Relaxed structures from a DFT study of the aqueous equilibrium [Fe(NH3)3(H2O)3]³⁺ + NH3 ⇌ [Fe(NH3)4(H2O)2]³⁺ + H2O

They can include metastable forms and fragments. Learned potentials proposed many of the starting structures.

A dissolved species (1 Fe, 16 H, 4 N and 2 O atoms, charge +3, sextet), relaxed in B3LYP-D4 in a continuum of water:
23
pbc="F F F"
Fe 0.009 0.008 0.071
N 1.917 0.907 0.365
H 1.855 1.922 0.499
H 2.544 0.75 -0.431
H 2.378 0.518 1.194
N -0.323 1.315 -1.566
H -0.8 2.164 -1.246
H -0.91 0.893 -2.294
H 0.55 1.609 -2.017
N 0.83 -1.506 -1.147
H 1.053 -1.165 -2.089
H 1.7 -1.876 -0.746
H 0.189 -2.3 -1.258
N -2.004 -0.651 -0.161
H -2.671 0.128 -0.165
H -2.279 -1.282 0.599
H -2.136 -1.16 -1.041
O 0.333 -1.309 1.682
O -0.695 1.383 1.503
H -0.075 -1.048 2.527
H 0.179 -2.265 1.586
H -1.548 1.236 1.947
H -0.094 1.727 2.188

A dissolved species (1 Fe, 18 H, 4 N and 3 O atoms, charge +3, sextet), relaxed in B3LYP-D4 in a continuum of water:
26
pbc="F F F"
Fe -0.004 0.006 0.038
N -0.738 -1.991 -0.212
H -1.558 -2.027 -0.827
H -0.024 -2.601 -0.623
H -1.01 -2.402 0.685
N -1.246 1.576 -0.716
H -2.032 1.202 -1.258
H -1.642 2.137 0.043
H -0.73 2.213 -1.331
N 0.134 -0.288 -2.171
H -0.784 -0.475 -2.584
H 0.741 -1.076 -2.411
H 0.514 0.541 -2.638
N 2.087 0.266 -0.324
H 2.594 0.459 0.544
H 2.511 -0.566 -0.748
H 2.26 1.052 -0.959
O 0.925 -0.975 1.834
O -1.668 -0.093 1.529
O 0.414 1.687 1.471
H 0.252 -1.291 2.46
H 1.513 -1.734 1.68
H -1.751 0.728 2.044
H -2.56 -0.284 1.194
H 0.772 2.515 1.11
H 1.032 1.419 2.172

A dissolved species (1 Fe, 16 H, 4 N and 2 O atoms, charge +3, sextet), relaxed in B3LYP-D4 in a continuum of water:
23
pbc="F F F"
Fe -0.021 -0.012 -0.067
N -1.601 -1.439 -0.108
H -2.106 -1.478 0.783
H -2.286 -1.203 -0.833
H -1.268 -2.389 -0.304
N 1.705 1.233 -0.174
H 1.879 1.72 0.712
H 1.599 1.95 -0.898
H 2.556 0.703 -0.394
N -0.97 1.105 1.452
H -0.54 2.029 1.574
H -1.96 1.261 1.231
H -0.935 0.633 2.362
N 1.017 -1.21 1.338
H 1.649 -1.857 0.854
H 1.589 -0.652 1.981
H 0.386 -1.777 1.914
O 0.75 -1.027 -1.742
O -1.062 1.231 -1.417
H -1.123 2.19 -1.258
H 0.171 -1.547 -2.327
H -0.827 1.125 -2.356
H 1.399 -0.591 -2.321

A dissolved species (1 Fe, 16 H, 4 N and 2 O atoms, charge +3, sextet), relaxed in B3LYP-D4 in a continuum of water:
23
pbc="F F F"
Fe 0.037 0.018 -0.06
N 1.65 -1.312 -0.458
H 2.113 -1.624 0.402
H 1.352 -2.157 -0.957
H 2.364 -0.855 -1.035
N -1.125 -1.583 0.695
H -1.782 -1.28 1.422
H -0.548 -2.327 1.102
H -1.679 -2.006 -0.058
N -1.684 1.269 0.058
H -2.5 0.853 -0.404
H -1.515 2.178 -0.385
H -1.954 1.453 1.03
N 0.713 0.466 1.89
H -0.046 0.812 2.487
H 1.449 1.181 1.889
H 1.101 -0.365 2.35
O -0.53 -0.321 -2.061
O 1.211 1.635 -0.731
H 1.197 2.48 -0.247
H 0.086 -0.722 -2.698
H 1.123 1.858 -1.675
H -1.037 0.346 -2.556

A dissolved species (1 Fe, 16 H, 4 N and 2 O atoms, charge +3, sextet), relaxed in B3LYP-D4 in a continuum of water:
23
pbc="F F F"
Fe 0.029 -0.005 0.063
N -2.046 0.074 -0.324
H -2.584 -0.28 0.475
H -2.368 1.032 -0.501
H -2.312 -0.488 -1.14
N -0.094 -2.018 0.744
H 0.739 -2.568 0.509
H -0.899 -2.509 0.34
H -0.203 -2.051 1.764
N 0.457 -0.702 -1.892
H 1.471 -0.789 -2.022
H 0.046 -1.622 -2.08
H 0.111 -0.065 -2.617
N 0.463 1.962 -0.63
H -0.261 2.306 -1.27
H 0.518 2.627 0.148
H 1.355 2.011 -1.135
O 2.034 -0.068 0.7
O -0.464 0.718 1.982
H 2.335 -0.71 1.366
H 0.286 0.962 2.552
H -1.127 1.424 2.086
H 2.516 0.758 0.881

A dissolved species (1 Fe, 16 H, 4 N and 2 O atoms, charge +3, sextet), relaxed in B3LYP-D4 in a continuum of water:
23
pbc="F F F"
Fe 0.018 0 0.011
N 1.722 -0.876 0.944
H 2.457 -1.032 0.245
H 2.123 -0.28 1.675
H 1.52 -1.784 1.376
N 1.019 1.883 0.078
H 0.909 2.299 1.009
H 2.026 1.803 -0.1
H 0.648 2.558 -0.599
N -0.835 -1.923 -0.333
H -1.473 -1.932 -1.136
H -1.375 -2.223 0.486
H -0.124 -2.641 -0.507
N -1.763 0.977 -0.635
H -1.706 1.178 -1.639
H -2.603 0.407 -0.489
H -1.92 1.87 -0.155
O 0.797 -0.191 -1.912
O -0.767 0.175 1.93
H 0.363 -0.752 -2.579
H 1.143 0.584 -2.39
H -0.456 -0.401 2.651
H -1.722 0.3 2.07

A dissolved species (1 Fe, 16 H, 4 N and 2 O atoms, charge +3, doublet), relaxed in B3LYP-D4 in a continuum of water:
23
pbc="F F F"
Fe 0.044 -0.054 -0.069
N -1.081 1.568 -0.064
H -1.384 1.801 -1.016
H -0.594 2.391 0.305
H -1.931 1.455 0.498
N -1.616 -1.132 -0.352
H -1.424 -2.124 -0.178
H -1.967 -1.066 -1.313
H -2.394 -0.868 0.262
N 1.72 1.008 0.189
H 1.639 1.747 0.895
H 1.985 1.466 -0.689
H 2.516 0.424 0.466
N -0.13 -0.148 1.894
H 0.003 0.763 2.346
H 0.575 -0.78 2.29
H -1.045 -0.494 2.2
O 1.064 -1.75 -0.06
O 0.311 0.131 -2.021
H 1.929 -1.81 0.379
H 1.066 -0.343 -2.411
H 1.145 -2.222 -0.908
H -0.431 0.037 -2.643

A dissolved species (1 Fe, 16 H, 4 N and 2 O atoms, charge +3, doublet), relaxed in B3LYP-D4 in a continuum of water:
23
pbc="F F F"
Fe -0.009 -0.061 -0.068
N 0.913 1.125 -1.386
H 1.601 0.612 -1.947
H 0.228 1.512 -2.044
H 1.404 1.922 -0.967
N -0.987 -1.244 1.214
H -0.677 -2.216 1.115
H -1.999 -1.239 1.05
H -0.851 -0.987 2.198
N 1.414 0.256 1.26
H 2.175 0.85 0.917
H 1.84 -0.642 1.518
H 1.072 0.68 2.129
N -1.004 1.485 0.645
H -1.824 1.676 0.058
H -0.443 2.342 0.666
H -1.352 1.336 1.598
O -1.408 -0.359 -1.442
O 0.98 -1.653 -0.711
H -1.138 -0.84 -2.243
H -2.285 -0.7 -1.196
H 0.488 -2.294 -1.253
H 1.862 -1.564 -1.112

A dissolved species (1 Fe, 16 H, 4 N and 2 O atoms, charge +3, doublet), relaxed in B3LYP-D4 in a continuum of water:
23
pbc="F F F"
Fe -0.121 0.018 -0.005
N 1.109 0.762 -1.358
H 0.789 1.684 -1.673
H 1.185 0.172 -2.193
H 2.063 0.887 -1.001
N 1.32 -1.193 0.587
H 1.701 -1.756 -0.181
H 0.978 -1.852 1.295
H 2.113 -0.693 1.003
N -0.764 -1.426 -1.23
H -0.031 -1.849 -1.807
H -1.471 -1.052 -1.872
H -1.212 -2.188 -0.71
N 0.487 1.431 1.27
H -0.113 2.261 1.231
H 1.449 1.749 1.12
H 0.441 1.086 2.236
O -1.559 1.184 -0.697
O -1.43 -0.673 1.321
H -1.45 2.151 -0.695
H -1.356 -1.584 1.654
H -1.672 -0.118 2.082
H -2.459 1.001 -0.376

A dissolved species (1 Fe, 16 H, 4 N and 2 O atoms, charge +3, doublet), relaxed in B3LYP-D4 in a continuum of water:
23
pbc="F F F"
Fe 0.112 -0.031 0.026
N -1.233 -1.356 -0.544
H -0.809 -2.289 -0.585
H -1.626 -1.17 -1.472
H -2.026 -1.42 0.104
N 0.29 0.608 -1.863
H -0.604 0.688 -2.359
H 0.728 1.535 -1.901
H 0.882 -0.016 -2.421
N -0.033 -0.632 1.925
H 0.351 0.065 2.572
H 0.508 -1.492 2.061
H -0.991 -0.831 2.233
N -1.341 1.266 0.334
H -0.954 2.206 0.476
H -1.904 1.052 1.163
H -1.99 1.328 -0.458
O 1.531 1.219 0.647
O 1.547 -1.368 -0.235
H 2.129 1.622 -0.006
H 1.314 1.916 1.29
H 2.422 -1.131 0.12
H 1.696 -1.77 -1.108

A dissolved species (1 Fe, 16 H, 4 N and 2 O atoms, charge +3, doublet), relaxed in B3LYP-D4 in a continuum of water:
23
pbc="F F F"
Fe 0.001 -0.091 -0.032
N 0.501 0.832 1.638
H 1.164 1.598 1.48
H 0.951 0.179 2.289
H -0.303 1.237 2.13
N 1.902 0.09 -0.628
H 2.003 -0.229 -1.597
H 2.547 -0.474 -0.064
H 2.255 1.052 -0.594
N -0.516 1.65 -0.803
H -1.054 2.227 -0.147
H -1.104 1.519 -1.633
H 0.289 2.215 -1.094
N -1.893 -0.318 0.568
H -2.512 -0.591 -0.202
H -2.301 0.522 0.991
H -1.954 -1.063 1.27
O 0.407 -1.844 0.799
O -0.394 -0.971 -1.757
H 0.018 -2.63 0.377
H 1.32 -2.08 1.038
H -0.037 -1.866 -1.896
H -1.291 -0.965 -2.133

A dissolved species (1 Fe, 16 H, 4 N and 2 O atoms, charge +3, doublet), relaxed in B3LYP-D4 in a continuum of water:
23
pbc="F F F"
Fe -0.037 0.084 0.022
N -0.31 -1.323 -1.334
H -1.125 -1.097 -1.915
H 0.486 -1.429 -1.971
H -0.482 -2.246 -0.922
N 1.36 -1.037 0.849
H 0.985 -1.875 1.306
H 2.065 -1.358 0.177
H 1.857 -0.505 1.572
N 1.285 0.961 -1.197
H 0.87 1.215 -2.099
H 1.637 1.829 -0.78
H 2.104 0.381 -1.407
N -1.394 -0.75 1.232
H -1.376 -1.775 1.234
H -2.339 -0.471 0.948
H -1.281 -0.454 2.207
O -1.494 1.161 -0.781
O 0.319 1.516 1.342
H -1.88 1.866 -0.232
H 0.155 1.373 2.29
H -0.011 2.407 1.133
H -1.394 1.53 -1.675

A dissolved species (1 Fe, 16 H, 4 N and 2 O atoms, charge +3, doublet), relaxed in B3LYP-D4 in a continuum of water:
23
pbc="F F F"
Fe 0.091 0.069 -0.008
N -1.413 1.336 -0.372
H -2.247 0.894 -0.771
H -1.136 2.087 -1.013
H -1.714 1.793 0.496
N 1.6 -1.169 0.42
H 1.889 -1.083 1.399
H 1.39 -2.159 0.256
H 2.419 -0.936 -0.151
N -0.418 -1.036 -1.559
H -0.652 -2.003 -1.31
H -1.211 -0.665 -2.09
H 0.373 -1.084 -2.211
N -1.1 -1.001 1.145
H -0.718 -1.922 1.385
H -1.264 -0.512 2.033
H -2.019 -1.162 0.721
O 0.736 1.194 1.498
O 1.315 1.1 -1.175
H 0.459 2.124 1.552
H 0.72 0.845 2.406
H 1.941 1.69 -0.719
H 0.959 1.599 -1.931

A dissolved species (1 Fe, 16 H, 4 N and 2 O atoms, charge +3, doublet), relaxed in B3LYP-D4 in a continuum of water:
23
pbc="F F F"
Fe 0.025 -0.113 -0.044
N 0.51 0.83 1.617
H 0.554 0.178 2.407
H -0.188 1.542 1.861
H 1.414 1.312 1.574
N 1.863 0.215 -0.761
H 1.913 -0.063 -1.746
H 2.563 -0.339 -0.258
H 2.167 1.193 -0.711
N -0.535 1.562 -0.926
H -1.537 1.752 -0.822
H -0.35 1.529 -1.935
H -0.038 2.385 -0.568
N -1.808 -0.436 0.675
H -2.224 0.403 1.094
H -1.811 -1.159 1.402
H -2.448 -0.744 -0.064
O 0.668 -1.841 0.689
O -0.416 -1.143 -1.687
H 1.332 -1.856 1.399
H 0.039 -2.559 0.877
H -0.951 -1.95 -1.583
H -0.74 -0.698 -2.488

A dissolved species with 12 outer waters (1 Fe, 40 H, 4 N and 14 O atoms, charge +3, sextet), relaxed in B3LYP-D4 in a continuum of water:
59
pbc="F F F"
Fe 0.064 -0.857 0.207
N 1.844 -1.917 0.73
H 1.908 -2.826 0.265
H 2.667 -1.364 0.451
H 1.902 -2.076 1.742
N 0.955 0.96 0.894
H 0.633 1.233 1.833
H 1.977 0.886 0.926
H 0.731 1.732 0.252
N -0.87 -2.589 -0.659
H -1.665 -2.33 -1.258
H -1.224 -3.219 0.065
H -0.212 -3.12 -1.237
N -1.7 0.316 -0.136
H -2.432 -0.208 -0.623
H -2.09 0.65 0.753
H -1.494 1.138 -0.709
O 0.828 -0.557 -1.687
O -0.719 -1.352 2.034
H 0.169 -0.463 -2.442
H 1.503 0.171 -1.828
H -0.052 -1.613 2.737
H -1.326 -0.663 2.438
O -4.084 1.376 -2.366
H -4.357 1.587 -1.46
H -3.865 0.415 -2.349
O -1.638 2.316 -3.083
H -1.75 2.96 -3.799
H -2.558 2.08 -2.786
O 3.844 0.199 0.034
H 3.523 0.714 -0.737
H 4.796 0.37 0.086
O 0.101 1.877 3.658
H 0.626 1.359 4.311
H 0.153 2.801 3.947
O -0.896 -0.222 -3.633
H -0.579 -0.382 -4.535
H -1.123 0.743 -3.577
O 0.358 2.996 -1.303
H -0.388 2.811 -1.925
H 0.399 3.96 -1.221
O 1.568 0.226 5.325
H 1.229 0.14 6.231
H 2.499 0.484 5.43
O -2.181 0.663 2.899
H -2.821 0.541 3.617
H -1.436 1.195 3.279
O 2.076 -3.013 -2.455
H 1.892 -3.131 -3.398
H 1.682 -2.145 -2.233
O 1.194 -1.992 3.73
H 1.057 -2.775 4.285
H 1.359 -1.245 4.354
O 2.478 1.487 -2.018
H 1.787 2.175 -1.826
H 2.788 1.651 -2.922
O -3.117 -1.256 -2.406
H -2.361 -1.013 -2.992
H -3.653 -1.885 -2.911
